Relaxed crystal structures

CuAlS2 (Pmc21), relaxed in HSE06:
{"group": "Pmc2_1", "cell": {"a": 3.695, "b": 6.538, "c": 6.185}, "sites": [["Al", "2a", 0, 0.3383, 0], ["Cu", "2b", 0.5, 0.8272, 0.0117], ["S", "2a", 0, 0.3414, 0.3669], ["S", "2b", 0.5, 0.8336, 0.3855]]}

CuAlS2 (P41212), relaxed in HSE06:
{"group": "P4_12_12", "cell": {"a": 6.419, "c": 7.601}, "sites": [["Al", "4a", 0.1722, 0.1722, 0], ["Cu", "4a", 0.83, 0.83, 0], ["S", "8b", 0.318, 0.2994, 0.7541]]}

CuAlS2 (P21), relaxed in HSE06:
{"group": "P2_1", "cell": {"a": 9.875, "b": 6.258, "c": 7.581, "beta": 100.7}, "sites": [["Al", "2a", 0.0499, 0.173, 0.8869], ["Cu", "2a", 0.0406, 0.1621, 0.3815], ["S", "2a", 0.0465, 0.8098, 0.8926], ["S", "2a", 0.056, 0.7856, 0.3847], ["Al", "2a", 0.2873, 0.8461, 0.4408], ["Cu", "2a", 0.2908, 0.8552, 0.9474], ["S", "2a", 0.2839, 0.2097, 0.4464], ["S", "2a", 0.2822, 0.2339, 0.9422], ["Al", "2a", 0.382, 0.3447, 0.7137], ["Cu", "2a", 0.3957, 0.3525, 0.2286], ["S", "2a", 0.3801, 0.709, 0.7121], ["S", "2a", 0.3965, 0.7247, 0.2232]]}

AlS (P63/mmc), relaxed in HSE06:
{"group": "P6_3/mmc", "cell": {"a": 3.562, "c": 17.716}, "sites": [["Al", "4f", "1/3", "2/3", 0.1768], ["S", "4f", "1/3", "2/3", 0.6176]]}

CuAlS2 (I-42d), relaxed in HSE06:
{"group": "I-42d", "cell": {"a": 9.077, "c": 7.569}, "sites": [["Al", "8d", 0.0739, 0.25, 0.125], ["Cu", "8d", 0.4147, 0.25, 0.125], ["S", "16e", 0.238, 0.0586, 0.1271]]}
